Relaxed crystal structures

U(HPO3)2 (P-3m1), relaxed in r2SCAN+rVV10:
{"group": "P-3m1", "cell": {"a": 5.764, "c": 5.178}, "sites": [["U", "1a", 0, 0, 0], ["H", "2d", "1/3", "2/3", 0.4047], ["P", "2d", "1/3", "2/3", 0.6747], ["O", "6i", 0.1872, 0.8128, 0.7611]]}

UO2(SO4) (C2/m), relaxed in r2SCAN+rVV10:
{"group": "C2/m", "cell": {"a": 9.67, "b": 10.189, "c": 5.064, "beta": 109.81}, "sites": [["U", "4i", 0.2588, 0, 0.1842], ["S", "4g", 0, 0.2536, 0], ["O", "4i", 0.3533, 0, 0.5483], ["O", "4i", 0.1555, 0, 0.8243], ["O", "8j", 0.1035, 0.1711, 0.2209], ["O", "8j", 0.4152, 0.1648, 0.1299]]}

UMoO6 (C2/m), relaxed in r2SCAN+rVV10:
{"group": "C2/m", "cell": {"a": 9.346, "b": 11.131, "c": 4.895, "beta": 110.06}, "sites": [["U", "4i", 0.2113, 0, 0.2275], ["Mo", "4g", 0, 0.2873, 0], ["O", "4i", 0.3275, 0, 0.6007], ["O", "4i", 0.0934, 0, 0.8469], ["O", "8j", 0.1146, 0.1909, 0.2735], ["O", "8j", 0.38, 0.1291, 0.1411]]}

CrUO6 (C2/m), relaxed in r2SCAN+rVV10:
{"group": "C2/m", "cell": {"a": 9.004, "b": 10.973, "c": 4.988, "beta": 109.05}, "sites": [["U", "4i", 0.2108, 0, 0.2099], ["Cr", "4g", 0, 0.2844, 0], ["O", "4i", 0.3216, 0, 0.5735], ["O", "4i", 0.0907, 0, 0.8393], ["O", "8j", 0.1109, 0.1959, 0.2501], ["O", "8j", 0.3873, 0.1324, 0.1275]]}

UO2(SO4) (C2/m), relaxed in r2SCAN+rVV10:
{"group": "C2/m", "cell": {"a": 8.76, "b": 10.555, "c": 5.17, "beta": 108.21}, "sites": [["U", "4i", 0.2109, 0, 0.1949], ["S", "4g", 0, 0.2859, 0], ["O", "4i", 0.3105, 0, 0.5466], ["O", "4i", 0.0917, 0, 0.8398], ["O", "8j", 0.1096, 0.206, 0.2144], ["O", "8j", 0.4045, 0.1349, 0.1252]]}

UO2(SO4) (P21/c), relaxed in r2SCAN+rVV10:
{"group": "P2_1/n", "cell": {"a": 7.728, "b": 6.864, "c": 9.201, "beta": 104.92}, "sites": [["U", "4e", 0.1943, 0.1395, 0.9946], ["S", "4e", 0.1451, 0.6569, 0.8581], ["O", "4e", 0.4028, 0.16, 0.1256], ["O", "4e", 0.9737, 0.0968, 0.8729], ["O", "4e", 0.0476, 0.3093, 0.1542], ["O", "4e", 0.2538, 0.8137, 0.9483], ["O", "4e", 0.2018, 0.4703, 0.9335], ["O", "4e", 0.3263, 0.1555, 0.7937]]}

UO2(SO4) (P21/c), relaxed in r2SCAN:
{"group": "P2_1/n", "cell": {"a": 8.032, "b": 6.864, "c": 9.491, "beta": 100.24}, "sites": [["U", "4e", 0.188, 0.1395, 0.9887], ["S", "4e", 0.1421, 0.6564, 0.8556], ["O", "4e", 0.3793, 0.1596, 0.1096], ["O", "4e", 0.9836, 0.1002, 0.8783], ["O", "4e", 0.0403, 0.3089, 0.1465], ["O", "4e", 0.2438, 0.8127, 0.9372], ["O", "4e", 0.1934, 0.4693, 0.9252], ["O", "4e", 0.328, 0.1542, 0.7926]]}

UO2(SO4) (P21/c), relaxed in r2SCAN+rVV10:
{"group": "P2_1/c", "cell": {"a": 6.753, "b": 5.604, "c": 12.847, "beta": 102.82}, "sites": [["U", "4e", 0.1843, 0.2434, 0.3394], ["S", "4e", 0.2807, 0.5531, 0.6016], ["O", "4e", 0.1003, 0.5237, 0.2729], ["O", "4e", 0.1045, 0.7161, 0.5873], ["O", "4e", 0.253, 0.5339, 0.9004], ["O", "4e", 0.2577, 0.1421, 0.1751], ["O", "4e", 0.2928, 0.0509, 0.9982], ["O", "4e", 0.4669, 0.6879, 0.6453]]}

UO2(SO4) (P-1), relaxed in r2SCAN+rVV10:
{"group": "P-1", "cell": {"a": 5.284, "b": 6.809, "c": 6.782, "alpha": 100.75, "beta": 99.29, "gamma": 102.88}, "sites": [["U", "2i", 0.1913, 0.207, 0.2129], ["S", "2i", 0.0043, 0.7083, 0.2838], ["O", "2i", 0.1393, 0.2436, 0.5523], ["O", "2i", 0.1559, 0.9241, 0.8906], ["O", "2i", 0.1123, 0.5311, 0.3061], ["O", "2i", 0.1838, 0.3424, 0.917], ["O", "2i", 0.2266, 0.8905, 0.2976], ["O", "2i", 0.4652, 0.6842, 0.7049]]}

UO2(SO4) (P-1), relaxed in r2SCAN+rVV10:
{"group": "P-1", "cell": {"a": 5.491, "b": 6.775, "c": 13.324, "alpha": 90.07, "beta": 101.96, "gamma": 76.8}, "sites": [["U", "2i", 0.1669, 0.1179, 0.1056], ["U", "2i", 0.2054, 0.3293, 0.6017], ["S", "2i", -0.0509, 0.6676, 0.1413], ["S", "2i", 0.0366, 0.8402, 0.6434], ["O", "2i", 0.493, 0.0768, 0.163], ["O", "2i", 0.5373, 0.2306, 0.6309], ["O", "2i", 0.8408, 0.1478, 0.0354], ["O", "2i", 0.8668, 0.4438, 0.5619], ["O", "2i", 0.2426, 0.2522, 0.9542], ["O", "2i", 0.1631, 0.1441, 0.4517], ["O", "2i", 0.1199, 0.8077, 0.1707], ["O", "2i", 0.2501, 0.6614, 0.6422], ["O", "2i", 0.1069, 0.469, 0.1235], ["O", "2i", 0.1361, 0.0242, 0.6507], ["O", "2i", 0.0753, 0.1827, 0.2675], ["O", "2i", 0.1877, 0.354, 0.7769]]}
